Relaxed structures from a DFT study of an adlayer of CH3O on Al/Ni-terminated NiAl(110)

They can include metastable forms and reference structures, such as a clean host or a free molecule. Learned potentials proposed many of the starting structures, and made any amorphous part.

A slab (Al32C7H21Ni32O7), relaxed in rev-vdW-DF2 with the first 32 atoms held:
99
Lattice="9.9787 0 0 -3.3262 9.408 0 0 0 25" pbc="T T F"
Ni 0 0 6
Al 2.495 0 6
Ni 4.989 0 6
Al 7.484 0 6
Al -0.832 2.352 6
Ni 1.663 2.352 6
Al 4.158 2.352 6
Ni 6.652 2.352 6
Ni -1.663 4.704 6
Al 0.832 4.704 6
Ni 3.326 4.704 6
Al 5.821 4.704 6
Al -2.495 7.056 6
Ni 0 7.056 6
Al 2.495 7.056 6
Ni 4.989 7.056 6
Al 0.832 1.176 8.037
Ni 3.326 1.176 8.037
Al 5.821 1.176 8.037
Ni 8.316 1.176 8.037
Ni 0 3.528 8.037
Al 2.495 3.528 8.037
Ni 4.989 3.528 8.037
Al 7.484 3.528 8.037
Al -0.832 5.88 8.037
Ni 1.663 5.88 8.037
Al 4.158 5.88 8.037
Ni 6.653 5.88 8.037
Ni -1.663 8.232 8.037
Al 0.832 8.232 8.037
Ni 3.326 8.232 8.037
Al 5.821 8.232 8.037
Al -0.832 2.364 9.963
Al 4.161 2.356 10.03
Al 0.839 4.694 10.008
Al 5.815 4.698 10.043
Al 2.499 7.051 10.023
Al 7.473 7.053 10.013
Al -0.813 9.405 9.97
Al 4.164 9.406 10.003
Ni 0.001 0.018 10.105
Ni 6.614 2.377 10.115
Ni 3.346 4.702 10.054
Ni 8.289 4.727 10.092
Ni 0.001 7.04 10.149
Ni 4.988 7.025 10.081
Ni 1.689 9.403 10.103
Ni 1.668 2.332 10.166
Ni 3.272 1.156 11.847
Ni 8.335 1.25 11.824
Ni -0.089 3.534 11.844
Ni -1.643 8.279 11.791
Ni 4.824 3.635 11.943
Ni 1.765 5.79 11.895
Ni 6.505 5.979 11.914
Ni 3.351 8.223 11.902
Al 5.778 8.305 12.207
Al 5.86 1.158 12.258
Al 2.402 3.493 12.299
Al 7.47 3.555 12.261
Al -0.779 5.894 12.285
Al 0.876 8.171 12.289
Al 0.767 1.19 12.442
Al 4.104 5.968 12.692
O 4.459 0.347 13.418
O 7.77 5.186 13.401
O 6.287 2.618 13.491
O 0.041 7.055 13.628
O -3.219 9.171 13.633
O 1.603 2.368 13.727
O 4.277 6.049 14.476
H 2.974 0.118 14.848
C 3.972 0.571 14.755
C 7.507 5.576 14.768
H 3.892 1.651 14.937
C 6.599 2.419 14.889
H -2.239 6.644 14.876
C 0.616 6.707 14.905
H 1.673 7.018 14.935
C 1.116 2.747 15.02
H 0.016 2.842 15.002
H 6.446 5.418 14.986
H 0.569 5.618 15.047
C 6.389 9.084 15.02
H 6.598 1.342 15.118
H 7.605 2.812 15.101
H 3.814 4.091 15.053
H 5.8 8.168 15.185
H 9.103 0.547 15.304
H 1.55 3.713 15.311
H 8.148 4.988 15.446
H 4.663 0.11 15.479
H 5.861 2.938 15.516
C 3.938 5.118 15.46
H -2.683 9.061 15.648
H 0.053 7.204 15.712
H 1.403 1.99 15.768
H 2.993 5.388 15.974
H 4.721 5.07 16.246

A slab (Al32C8H24Ni32O8), relaxed in rev-vdW-DF2 with the first 32 atoms held:
104
Lattice="9.9787 0 0 -3.3262 9.408 0 0 0 25" pbc="T T F"
Ni 0 0 6
Al 2.495 0 6
Ni 4.989 0 6
Al 7.484 0 6
Al -0.832 2.352 6
Ni 1.663 2.352 6
Al 4.158 2.352 6
Ni 6.652 2.352 6
Ni -1.663 4.704 6
Al 0.832 4.704 6
Ni 3.326 4.704 6
Al 5.821 4.704 6
Al -2.495 7.056 6
Ni 0 7.056 6
Al 2.495 7.056 6
Ni 4.989 7.056 6
Al 0.832 1.176 8.037
Ni 3.326 1.176 8.037
Al 5.821 1.176 8.037
Ni 8.316 1.176 8.037
Ni 0 3.528 8.037
Al 2.495 3.528 8.037
Ni 4.989 3.528 8.037
Al 7.484 3.528 8.037
Al -0.832 5.88 8.037
Ni 1.663 5.88 8.037
Al 4.158 5.88 8.037
Ni 6.653 5.88 8.037
Ni -1.663 8.232 8.037
Al 0.832 8.232 8.037
Ni 3.326 8.232 8.037
Al 5.821 8.232 8.037
Al 2.496 0.002 9.994
Al -0.825 2.349 9.986
Al 4.156 2.349 9.994
Al 0.836 4.698 9.986
Al 5.823 4.707 9.994
Al 2.502 7.053 9.986
Al 7.482 7.053 9.994
Al 4.162 9.402 9.986
Ni -0.001 0 10.134
Ni 4.983 0.004 10.084
Ni 6.643 2.358 10.138
Ni 3.325 4.704 10.134
Ni 8.309 4.708 10.084
Ni -0.009 7.062 10.138
Ni 1.676 2.342 10.19
Ni 5.003 7.046 10.191
Ni 8.348 1.152 11.841
Ni 4.958 3.549 11.819
Ni -0.043 3.558 11.84
Ni 1.696 5.856 11.841
Ni -1.694 8.254 11.819
Ni 3.284 8.263 11.84
Ni 3.297 1.196 11.852
Ni 6.624 5.9 11.852
Al 5.869 1.179 12.303
Al 7.498 3.482 12.302
Al -0.783 5.882 12.302
Al 0.845 8.186 12.302
Al 0.807 1.219 12.438
Al 2.444 3.534 12.438
Al 4.134 5.923 12.436
Al 5.771 8.239 12.438
O 4.488 0.355 13.448
O 7.814 5.059 13.447
O 6.477 2.477 13.653
O 3.537 4.552 13.71
O -0.175 7.18 13.653
O -3.116 9.256 13.712
O 1.603 2.391 13.8
O 4.927 7.096 13.798
C 4.108 0.625 14.801
C 7.431 5.33 14.799
H -0.131 2.523 14.949
H 3.191 7.223 14.945
H 3.096 0.242 14.975
H 4.113 1.708 14.966
C 6.872 2.201 15.003
C 0.911 2.877 14.955
H 0.892 3.978 14.95
H 6.42 4.945 14.972
H 7.433 6.414 14.962
C 0.215 6.904 15.004
C 4.232 7.579 14.954
H 4.212 8.679 14.952
C 3.639 4.478 15.131
C -3.018 9.185 15.133
H 6.885 1.115 15.182
H 7.884 2.59 15.192
H 0.226 5.819 15.184
H 1.227 7.292 15.197
H 4.814 0.139 15.496
H 1.269 0.19 15.47
H 3.567 3.434 15.464
H 8.138 4.848 15.496
H 4.601 4.891 15.465
H 6.886 8.141 15.468
H 9.475 0.353 15.61
H 2.828 5.053 15.611
H 6.173 2.671 15.714
H -0.487 7.375 15.712
H 1.408 2.527 15.877
H 4.729 7.226 15.875

A slab (Al32C8H24Ni32O8), relaxed in rev-vdW-DF2 with the first 32 atoms held:
104
Lattice="9.9787 0 0 -3.3262 9.408 0 0 0 25" pbc="T T F"
Ni 0 0 6
Al 2.495 0 6
Ni 4.989 0 6
Al 7.484 0 6
Al -0.832 2.352 6
Ni 1.663 2.352 6
Al 4.158 2.352 6
Ni 6.652 2.352 6
Ni -1.663 4.704 6
Al 0.832 4.704 6
Ni 3.326 4.704 6
Al 5.821 4.704 6
Al -2.495 7.056 6
Ni 0 7.056 6
Al 2.495 7.056 6
Ni 4.989 7.056 6
Al 0.832 1.176 8.037
Ni 3.326 1.176 8.037
Al 5.821 1.176 8.037
Ni 8.316 1.176 8.037
Ni 0 3.528 8.037
Al 2.495 3.528 8.037
Ni 4.989 3.528 8.037
Al 7.484 3.528 8.037
Al -0.832 5.88 8.037
Ni 1.663 5.88 8.037
Al 4.158 5.88 8.037
Ni 6.653 5.88 8.037
Ni -1.663 8.232 8.037
Al 0.832 8.232 8.037
Ni 3.326 8.232 8.037
Al 5.821 8.232 8.037
Al 5.798 4.725 9.94
Al 7.464 0 10.028
Al -0.813 2.346 9.96
Al 4.18 2.353 10.028
Al 0.825 4.722 10.037
Ni 3.305 4.711 10.043
Al -2.487 7.038 10.035
Al 2.507 7.04 10.038
Ni 4.976 7.071 10.041
Al 2.483 0 10.053
Ni 1.696 2.352 10.111
Ni 6.678 2.384 10.113
Ni 8.299 4.68 10.117
Ni 0.016 7.079 10.144
Ni -3.314 9.375 10.108
Ni 1.636 9.371 10.157
Ni 8.4 1.214 11.819
Ni -0.007 3.441 11.838
Ni 5.038 3.668 11.841
Ni 3.434 1.14 11.924
Ni 6.552 5.79 11.851
Ni 1.566 5.965 11.944
Ni 3.228 8.28 11.919
Ni -1.582 8.129 11.957
Al 5.853 1.226 12.181
Al 2.567 3.596 12.185
Al -0.881 5.826 12.223
Al 5.793 8.143 12.182
Al 0.839 1.182 12.281
Al 7.459 3.507 12.437
Al 0.818 8.249 12.657
O 2.211 2.085 13.411
Al 4.668 5.55 13.434
O -2.886 9.022 13.409
O 2.762 5.063 13.489
O 4.468 7.508 13.494
O 6.734 2.136 13.628
O -1.439 4.572 13.618
O 0.983 8.547 14.432
H 1.114 4.513 14.632
H 4.54 9.276 14.587
C 2.039 5.095 14.747
C 4.209 8.237 14.726
C 2.694 1.975 14.772
C -2.616 8.681 14.786
H 3.143 0.986 14.908
H 3.472 2.736 14.931
H 3.129 8.237 14.913
C 6.378 2.087 15.025
C -1.522 4.712 15.045
H 1.791 6.134 14.98
H 7.062 7.636 14.957
H -1.546 8.783 14.976
O 5.11 5.192 15.098
H 5.716 1.225 15.194
H 5.865 3.019 15.302
H 7.41 4.885 15.335
H -0.906 5.565 15.366
H -3.185 9.353 15.45
H 1.857 2.137 15.471
H -1.142 3.797 15.529
H 2.66 4.665 15.543
H 7.29 1.969 15.633
H 4.76 7.773 15.553
C 0.679 8.127 15.726
H -0.032 7.278 15.756
H 1.588 7.813 16.28
H 0.228 8.948 16.322
C 4.983 5.428 16.467
H 4.051 5.961 16.738
H 5.829 6.032 16.857
H 4.987 4.472 17.03

A slab (Al32C8H24Ni32O8), relaxed in rev-vdW-DF2 with the first 32 atoms held:
104
Lattice="9.9787 0 0 -3.3262 9.408 0 0 0 25" pbc="T T F"
Ni 0 0 6
Al 2.495 0 6
Ni 4.989 0 6
Al 7.484 0 6
Al -0.832 2.352 6
Ni 1.663 2.352 6
Al 4.158 2.352 6
Ni 6.652 2.352 6
Ni -1.663 4.704 6
Al 0.832 4.704 6
Ni 3.326 4.704 6
Al 5.821 4.704 6
Al -2.495 7.056 6
Ni 0 7.056 6
Al 2.495 7.056 6
Ni 4.989 7.056 6
Al 0.832 1.176 8.037
Ni 3.326 1.176 8.037
Al 5.821 1.176 8.037
Ni 8.316 1.176 8.037
Ni 0 3.528 8.037
Al 2.495 3.528 8.037
Ni 4.989 3.528 8.037
Al 7.484 3.528 8.037
Al -0.832 5.88 8.037
Ni 1.663 5.88 8.037
Al 4.158 5.88 8.037
Ni 6.653 5.88 8.037
Ni -1.663 8.232 8.037
Al 0.832 8.232 8.037
Ni 3.326 8.232 8.037
Al 5.821 8.232 8.037
Al 2.501 0.004 9.975
Al 7.493 0.007 10
Al 4.158 2.353 9.988
Al 9.145 2.353 9.987
Al 0.824 4.701 9.989
Al 5.809 4.702 9.982
Al 2.493 7.052 10.003
Al 7.481 7.059 9.996
Ni 1.663 2.352 10.122
Ni 6.655 2.352 10.103
Ni 0.001 7.051 10.09
Ni 4.988 7.06 10.097
Ni -0.004 0.013 10.176
Ni 3.303 4.711 10.178
Ni 8.312 4.7 10.154
Ni 1.688 9.397 10.167
Ni 3.28 1.202 11.838
Ni 8.345 1.197 11.845
Ni 0.009 3.506 11.822
Ni 5.017 3.5 11.847
Ni 1.652 5.85 11.839
Ni 6.582 5.896 11.841
Ni -1.587 8.227 11.833
Ni 3.34 8.235 11.83
Al 5.769 1.172 12.346
Al 7.465 3.586 12.345
Al -0.894 5.881 12.32
Al 0.836 8.277 12.349
Al 0.841 1.119 12.427
Al 2.535 3.526 12.415
Al 4.163 5.833 12.38
Al 5.888 8.236 12.357
O 7.069 2.058 13.515
O 0.461 6.716 13.493
O 4.54 7.403 13.526
O 1.399 2.525 13.664
O -1.561 4.661 13.705
O 1.694 9.386 13.734
O 3.296 4.749 13.769
O 6.632 9.36 13.786
H -1.64 8.631 14.747
C 7.271 1.944 14.927
C 0.786 6.426 14.858
C 4.229 7.721 14.89
C -2.715 8.787 14.94
H 3.344 0.215 14.957
C 4.43 0.391 14.973
C 3.869 4.382 15.027
H 6.801 4.983 14.984
C 7.897 5.089 14.971
H 1.87 6.484 15.003
H 3.149 7.873 14.998
H 4.597 1.465 15.135
C 1.179 2.632 15.07
H 3.866 3.289 15.145
H 4.913 4.726 15.085
H 0.456 5.408 15.095
H -1.843 6.146 15.145
H 7.072 0.916 15.249
H 8.307 2.207 15.172
H 6.82 7.808 15.17
H 4.741 8.65 15.164
H 0.178 2.255 15.319
H 1.255 3.68 15.386
H 6.588 2.627 15.46
H 0.276 7.139 15.527
H 1.928 2.04 15.623
H 4.568 6.913 15.556
H 0.483 0.04 15.814
H 8.331 4.487 15.787
H 1.55 9.241 15.816
H 3.296 4.832 15.857

A slab (Al32C8H24Ni32O8), relaxed in rev-vdW-DF2 with the first 32 atoms held:
104
Lattice="9.9787 0 0 -3.3262 9.408 0 0 0 25" pbc="T T F"
Ni 0 0 6
Al 2.495 0 6
Ni 4.989 0 6
Al 7.484 0 6
Al -0.832 2.352 6
Ni 1.663 2.352 6
Al 4.158 2.352 6
Ni 6.652 2.352 6
Ni -1.663 4.704 6
Al 0.832 4.704 6
Ni 3.326 4.704 6
Al 5.821 4.704 6
Al -2.495 7.056 6
Ni 0 7.056 6
Al 2.495 7.056 6
Ni 4.989 7.056 6
Al 0.832 1.176 8.037
Ni 3.326 1.176 8.037
Al 5.821 1.176 8.037
Ni 8.316 1.176 8.037
Ni 0 3.528 8.037
Al 2.495 3.528 8.037
Ni 4.989 3.528 8.037
Al 7.484 3.528 8.037
Al -0.832 5.88 8.037
Ni 1.663 5.88 8.037
Al 4.158 5.88 8.037
Ni 6.653 5.88 8.037
Ni -1.663 8.232 8.037
Al 0.832 8.232 8.037
Ni 3.326 8.232 8.037
Al 5.821 8.232 8.037
Al 2.508 0.002 9.982
Al 7.487 0 9.98
Al -0.829 2.353 9.978
Al 4.155 2.352 9.985
Al 0.819 4.696 10.009
Al 5.815 4.704 9.971
Al -2.492 7.048 9.998
Al 2.496 7.066 10.008
Ni 0.006 -0.001 10.139
Ni 1.657 2.354 10.099
Ni 6.648 2.354 10.124
Ni 0.002 7.053 10.101
Ni 4.985 7.063 10.092
Ni 5.011 0.001 10.188
Ni 3.298 4.722 10.171
Ni 8.315 4.686 10.186
Ni 3.285 1.219 11.842
Ni 8.311 1.192 11.801
Ni 5.032 3.51 11.822
Ni 1.65 5.886 11.835
Ni 6.564 5.882 11.835
Ni -1.6 8.22 11.839
Ni 3.339 8.284 11.849
Ni -0.049 3.492 11.854
Al 0.844 1.118 12.349
Al 5.878 8.232 12.324
Al 5.804 1.195 12.442
Al 2.542 3.546 12.355
Al 4.14 5.837 12.369
Al -0.898 5.878 12.351
Al 0.821 8.291 12.381
Al 7.466 3.556 12.458
O 1.206 2.681 13.502
O 0.434 6.728 13.533
O 4.501 7.412 13.495
O 9.863 0.049 13.717
O 4.934 0.03 13.768
O 6.749 2.294 13.773
O 3.305 4.713 13.765
O 8.273 4.794 13.772
H 4.954 3.819 14.7
H 6.524 5.306 14.803
C 4.106 7.753 14.832
H 3.217 0.31 14.921
H 8.268 1.45 14.925
C 0.902 2.916 14.884
C 7.618 5.372 14.912
C 0.7 6.468 14.92
H 3.023 7.635 14.941
H -1.838 8.914 14.941
C 4.301 0.496 14.966
H -0.178 2.816 15.048
C 3.972 4.25 14.953
H -2.089 6.433 15
H 4.364 8.798 15.028
C -2.933 9.031 14.988
H 4.455 1.578 15.08
C 7.293 1.945 15.05
H 1.751 6.179 15.05
H 1.211 3.931 15.154
H 0.068 5.64 15.261
H 6.613 8.062 15.267
H 3.367 3.478 15.45
H 1.446 2.192 15.512
H 0.474 7.362 15.522
H 6.614 1.262 15.578
H 4.63 7.105 15.555
H 7.419 2.85 15.664
H 4.107 5.085 15.659
H 0.136 0.357 15.77
H 7.929 4.85 15.835
H 1.397 9.385 15.846

A slab (Al32C9H27Ni32O9), relaxed in rev-vdW-DF2 with the first 32 atoms held:
109
Lattice="9.9787 0 0 -3.3262 9.408 0 0 0 25" pbc="T T F"
Ni 0 0 6
Al 2.495 0 6
Ni 4.989 0 6
Al 7.484 0 6
Al -0.832 2.352 6
Ni 1.663 2.352 6
Al 4.158 2.352 6
Ni 6.652 2.352 6
Ni -1.663 4.704 6
Al 0.832 4.704 6
Ni 3.326 4.704 6
Al 5.821 4.704 6
Al -2.495 7.056 6
Ni 0 7.056 6
Al 2.495 7.056 6
Ni 4.989 7.056 6
Al 0.832 1.176 8.037
Ni 3.326 1.176 8.037
Al 5.821 1.176 8.037
Ni 8.316 1.176 8.037
Ni 0 3.528 8.037
Al 2.495 3.528 8.037
Ni 4.989 3.528 8.037
Al 7.484 3.528 8.037
Al -0.832 5.88 8.037
Ni 1.663 5.88 8.037
Al 4.158 5.88 8.037
Ni 6.653 5.88 8.037
Ni -1.663 8.232 8.037
Al 0.832 8.232 8.037
Ni 3.326 8.232 8.037
Al 5.821 8.232 8.037
Al -0.813 2.35 9.949
Al 7.448 0.007 10.002
Al 0.83 4.709 10.028
Al 5.801 4.755 9.953
Al 2.514 7.04 10.036
Al 7.485 7.045 10.005
Al -0.85 9.381 10.004
Al 4.176 2.363 10.067
Ni 6.641 2.425 10.138
Ni 3.285 4.687 10.127
Ni 0.033 7.034 10.069
Ni 4.961 7.096 10.05
Ni 1.634 9.375 10.127
Ni 6.635 9.391 10.13
Ni 1.721 2.364 10.157
Ni 8.306 4.685 10.163
Ni 8.324 1.229 11.77
Ni -0.068 3.478 11.826
Ni 3.309 0.979 11.904
Ni 5.071 3.824 11.884
Ni 6.537 5.922 11.873
Ni 1.533 6.008 11.922
Ni -1.61 8.126 11.91
Ni 3.18 8.338 11.917
Al 0.837 1.078 12.244
Al 5.844 1.254 12.16
Al -0.899 5.855 12.238
Al 5.761 8.208 12.244
Al 2.456 3.591 12.337
Al 7.433 3.615 12.459
Al 0.75 8.236 12.697
O 3.705 2.553 13.24
O 1.009 2.602 13.437
Al 4.596 5.684 13.419
O 2.685 5.176 13.477
O 4.364 7.596 13.515
O 6.766 2.217 13.634
O -3.269 9.278 13.558
O -1.545 4.742 13.709
O 1.072 8.454 14.446
C 3.697 2.22 14.633
H 0.965 5.377 14.627
H 4.539 9.326 14.642
H -0.538 1.983 14.652
C 0.354 2.618 14.719
H 4.417 1.413 14.803
C 2.052 5.367 14.771
C 4.166 8.304 14.77
C -2.723 8.848 14.818
H -1.648 9.072 14.844
H 2.712 1.833 14.917
H 7.117 7.763 14.927
H 0.054 3.634 14.97
C -1.858 5.255 15.016
H 3.091 8.336 14.98
C 6.742 2.251 15.074
O 4.959 5.274 15.092
H 7.045 5.46 15.091
H 3.955 3.105 15.232
H -1.286 6.18 15.183
H 2.355 6.337 15.174
H 6.163 3.121 15.412
H 6.293 1.329 15.466
H 1.021 2.225 15.503
H 7.767 2.33 15.463
H 2.346 4.564 15.461
H 4.727 7.8 15.567
H -3.233 9.365 15.647
H -1.573 4.524 15.791
C 0.64 8.291 15.756
H -0.064 7.446 15.887
H 0.132 9.2 16.142
H 1.498 8.1 16.436
C 4.837 5.426 16.47
H 3.967 6.044 16.77
H 5.741 5.899 16.908
H 4.719 4.441 16.969

A slab (Al32C9H27Ni32O9), relaxed in rev-vdW-DF2 with the first 32 atoms held:
109
Lattice="9.9787 0 0 -3.3262 9.408 0 0 0 25" pbc="T T F"
Ni 0 0 6
Al 2.495 0 6
Ni 4.989 0 6
Al 7.484 0 6
Al -0.832 2.352 6
Ni 1.663 2.352 6
Al 4.158 2.352 6
Ni 6.652 2.352 6
Ni -1.663 4.704 6
Al 0.832 4.704 6
Ni 3.326 4.704 6
Al 5.821 4.704 6
Al -2.495 7.056 6
Ni 0 7.056 6
Al 2.495 7.056 6
Ni 4.989 7.056 6
Al 0.832 1.176 8.037
Ni 3.326 1.176 8.037
Al 5.821 1.176 8.037
Ni 8.316 1.176 8.037
Ni 0 3.528 8.037
Al 2.495 3.528 8.037
Ni 4.989 3.528 8.037
Al 7.484 3.528 8.037
Al -0.832 5.88 8.037
Ni 1.663 5.88 8.037
Al 4.158 5.88 8.037
Ni 6.653 5.88 8.037
Ni -1.663 8.232 8.037
Al 0.832 8.232 8.037
Ni 3.326 8.232 8.037
Al 5.821 8.232 8.037
Al 5.795 4.722 9.922
Al -0.808 2.336 9.966
Al 4.184 2.358 10.022
Al 0.831 4.721 10.016
Ni 3.306 4.713 10.045
Al 2.506 7.043 10.039
Al 7.488 7.031 10.03
Ni 4.974 7.068 10.041
Al -0.815 9.394 10.04
Al 4.146 9.405 10.014
Ni 1.685 2.314 10.149
Ni 0.014 7.067 10.146
Ni 6.691 2.401 10.154
Ni 8.284 4.658 10.152
Ni -3.279 9.403 10.158
Ni 1.654 9.381 10.162
Ni 8.336 1.158 11.811
Ni 0.022 3.523 11.809
Ni 5.021 3.687 11.834
Ni 6.516 5.786 11.839
Ni 3.476 1.131 11.913
Ni 1.551 5.971 11.939
Ni -1.544 8.098 11.934
Ni 3.227 8.29 11.92
Al 5.882 1.242 12.219
Al 2.566 3.611 12.177
Al 5.787 8.126 12.165
Al 0.946 1.103 12.343
Al -0.894 5.785 12.255
Al 7.381 3.569 12.541
Al 0.836 8.244 12.654
O -0.336 2.033 13.286
O 2.327 2.088 13.406
Al 4.624 5.571 13.426
O -2.844 8.879 13.4
O 2.731 5.091 13.483
O 4.456 7.53 13.493
O 6.669 2.181 13.731
O -1.561 4.659 13.748
O 1.01 8.52 14.433
H 0.974 4.971 14.582
H 4.613 9.304 14.569
C 2.906 1.992 14.727
C -0.317 2.173 14.702
C 2.036 5.199 14.749
H 7.201 7.279 14.707
C -2.537 8.349 14.705
C 4.239 8.28 14.72
H 3.367 1.005 14.835
H 3.681 2.765 14.816
H 3.161 8.331 14.913
H -1.471 8.489 14.904
H 0.227 3.084 14.985
C 6.188 2.144 15.087
H 8.639 2.242 15.075
C 8.179 5.008 15.121
O 5.008 5.246 15.114
H 2.132 6.226 15.112
H 0.17 1.31 15.176
H 5.503 1.292 15.198
H 5.679 3.088 15.326
H 7.121 5.269 15.264
H -1.158 5.859 15.395
H 2.137 2.151 15.496
H 2.467 4.504 15.482
H 4.775 7.795 15.546
H 6.844 8.851 15.481
C 0.748 8.143 15.748
H 7.023 2.001 15.793
H 8.431 4.165 15.782
H 0.181 7.195 15.831
H 1.686 8.009 16.327
H 0.163 8.918 16.287
C 4.78 5.391 16.48
H 3.924 6.054 16.718
H 4.573 4.411 16.959
H 5.671 5.814 16.991

A slab (Al32C9H27Ni32O9), relaxed in rev-vdW-DF2 with the first 32 atoms held:
109
Lattice="9.9787 0 0 -3.3262 9.408 0 0 0 25" pbc="T T F"
Ni 0 0 6
Al 2.495 0 6
Ni 4.989 0 6
Al 7.484 0 6
Al -0.832 2.352 6
Ni 1.663 2.352 6
Al 4.158 2.352 6
Ni 6.652 2.352 6
Ni -1.663 4.704 6
Al 0.832 4.704 6
Ni 3.326 4.704 6
Al 5.821 4.704 6
Al -2.495 7.056 6
Ni 0 7.056 6
Al 2.495 7.056 6
Ni 4.989 7.056 6
Al 0.832 1.176 8.037
Ni 3.326 1.176 8.037
Al 5.821 1.176 8.037
Ni 8.316 1.176 8.037
Ni 0 3.528 8.037
Al 2.495 3.528 8.037
Ni 4.989 3.528 8.037
Al 7.484 3.528 8.037
Al -0.832 5.88 8.037
Ni 1.663 5.88 8.037
Al 4.158 5.88 8.037
Ni 6.653 5.88 8.037
Ni -1.663 8.232 8.037
Al 0.832 8.232 8.037
Ni 3.326 8.232 8.037
Al 5.821 8.232 8.037
Al 7.463 0.008 10.007
Al 9.105 2.346 9.996
Al 4.172 2.388 9.962
Al 0.823 4.744 10.002
Al 5.812 4.716 10.028
Al 2.48 7.069 10.006
Al 7.471 7.058 10.036
Al -0.856 9.387 9.953
Ni 1.626 2.384 10.064
Ni 3.339 4.751 10.11
Ni 4.997 7.05 10.063
Ni 1.664 9.407 10.123
Ni 6.61 9.375 10.132
Ni 6.646 2.407 10.21
Ni 8.269 4.738 10.249
Ni -0.043 7.041 10.205
Ni 3.342 1.164 11.709
Ni -0.039 3.549 11.773
Ni 8.269 1.069 11.912
Ni 4.814 3.611 11.908
Ni 1.77 5.945 11.923
Ni 6.384 6.05 11.921
Ni 3.451 8.134 11.893
Ni -1.755 8.376 11.888
Al 0.856 1.242 12.123
Al 2.442 3.481 12.135
Al 5.787 1.127 12.276
Al 0.898 8.28 12.289
Al 7.368 3.572 12.393
Al -0.909 5.992 12.387
Al 5.802 8.335 12.644
Al 4.041 5.877 12.741
O 8.616 2.591 13.332
O 0.426 5.154 13.336
O 5.942 2.706 13.445
O 7.601 5.217 13.404
O -0.543 7.629 13.447
O 1.643 2.338 13.543
O 1.752 9.379 13.666
O 6.204 8.669 14.366
O 4.052 5.786 14.519
H 3.131 1.349 14.615
C 8.764 2.299 14.715
C 0.804 5.204 14.701
H 2.746 7.839 14.675
H 6.805 0.042 14.834
H -0.412 1.567 14.844
C 2.195 1.895 14.79
C 5.456 2.817 14.803
H 4.662 3.567 14.829
C 7.191 5.522 14.761
C -0.748 8.028 14.826
C 2.523 8.91 14.791
H 1.532 4.41 14.901
H 6.132 5.277 14.865
H 1.276 6.17 14.936
H 7.303 6.594 14.92
H -1.756 8.447 14.915
H 5.061 1.846 15.119
H 7.842 1.853 15.116
H -0.003 8.787 15.08
H 1.481 1.231 15.298
H -0.975 3.211 15.283
H 2.4 2.758 15.443
H -0.065 5.056 15.363
H 6.268 3.114 15.478
H 7.806 4.955 15.476
H -0.624 7.167 15.493
H 4.891 7.744 15.69
C 5.74 8.439 15.665
H 1.966 9.082 15.729
C 3.798 5.59 15.866
H 3.29 4.627 16.076
H 5.428 9.385 16.154
H 3.153 6.387 16.292
H 6.541 8.01 16.307
H 4.736 5.59 16.461

A slab (Al32C11H33Ni32O11), relaxed in rev-vdW-DF2 with the first 32 atoms held:
119
Lattice="9.9787 0 0 -3.3262 9.408 0 0 0 25" pbc="T T F"
Ni 0 0 6
Al 2.495 0 6
Ni 4.989 0 6
Al 7.484 0 6
Al -0.832 2.352 6
Ni 1.663 2.352 6
Al 4.158 2.352 6
Ni 6.652 2.352 6
Ni -1.663 4.704 6
Al 0.832 4.704 6
Ni 3.326 4.704 6
Al 5.821 4.704 6
Al -2.495 7.056 6
Ni 0 7.056 6
Al 2.495 7.056 6
Ni 4.989 7.056 6
Al 0.832 1.176 8.037
Ni 3.326 1.176 8.037
Al 5.821 1.176 8.037
Ni 8.316 1.176 8.037
Ni 0 3.528 8.037
Al 2.495 3.528 8.037
Ni 4.989 3.528 8.037
Al 7.484 3.528 8.037
Al -0.832 5.88 8.037
Ni 1.663 5.88 8.037
Al 4.158 5.88 8.037
Ni 6.653 5.88 8.037
Ni -1.663 8.232 8.037
Al 0.832 8.232 8.037
Ni 3.326 8.232 8.037
Al 5.821 8.232 8.037
Al 2.506 7.046 9.918
Al 2.452 0.003 10.001
Ni 9.929 0.034 9.971
Ni 1.617 2.346 10.026
Ni 6.567 2.418 10.014
Al 0.803 4.731 9.968
Ni 4.959 7.108 9.996
Al 7.393 0.043 10.055
Al 4.123 2.3 10.129
Ni -1.654 4.721 10.081
Ni 3.356 4.653 10.091
Al 5.815 4.775 10.055
Al -2.456 7.072 10.098
Ni 0.009 7.105 10.123
Al 9.075 2.297 10.155
Ni 1.593 9.374 10.267
Ni 1.761 5.921 11.747
Ni 0.053 3.579 11.845
Ni 5.193 3.42 11.949
Ni 3.207 7.991 11.87
Ni -1.887 8.473 11.949
Ni 3.097 1.092 11.992
Ni 7.389 1.429 12.047
Ni 6.418 6.226 11.974
Al 5.628 8.476 12.036
Al 2.472 3.495 12.179
Al 7.673 3.844 12.295
Al 0.761 8.011 12.542
O 5.156 5.159 13.235
Al 5.3 1.399 13.344
O 8.773 0.436 13.35
O 1.61 0.682 13.379
Al 0.117 1.803 13.391
Al 3.543 6.016 13.385
Al -1.938 6.641 13.698
O 2.76 4.304 13.826
O -0.12 6.909 13.819
O 8.092 4.758 13.906
O 1.528 9.086 13.941
H 0.467 4.976 14.29
H 4.096 8.711 14.437
H 6.071 3.957 14.624
C 5.475 4.854 14.618
C 4.929 9.39 14.639
C 2.02 0.343 14.722
C 0.525 5.983 14.718
H -0.676 8.868 14.685
H 1.572 6.262 14.849
O 5.601 2.023 14.959
O 3.538 6.773 14.967
O -0.01 2.152 15.098
C 2.558 3.782 15.146
H 5.963 5.716 15.08
H 7.925 0.857 15.207
H 2.572 1.185 15.161
H 7.758 3.16 15.198
H 1.57 3.315 15.203
C 8.144 4.184 15.233
H 4.567 4.619 15.168
H 5.722 8.834 15.161
H 1.148 0.111 15.331
O 7.425 7.158 15.267
H 3.337 3.039 15.372
C 1.553 8.877 15.372
H -0.804 4.148 15.577
H 1.203 7.877 15.614
H 0.019 6.017 15.695
H 2.572 8.998 15.743
H 4.234 0.195 15.872
H 2.622 4.598 15.879
H 7.543 4.789 15.919
C 5.618 2.193 16.336
C 3.788 6.806 16.332
C -0.007 1.93 16.465
H 5.826 3.247 16.608
C -2.131 7.338 16.585
H 4.29 7.751 16.625
H -0.212 0.876 16.736
H 4.441 5.981 16.678
H -1.179 7.903 16.661
H 6.4 1.573 16.819
H 4.654 1.929 16.817
H 0.969 2.197 16.921
H 2.845 6.748 16.916
H -0.779 2.546 16.972
H -1.979 6.378 17.119
H 7.088 7.906 17.158
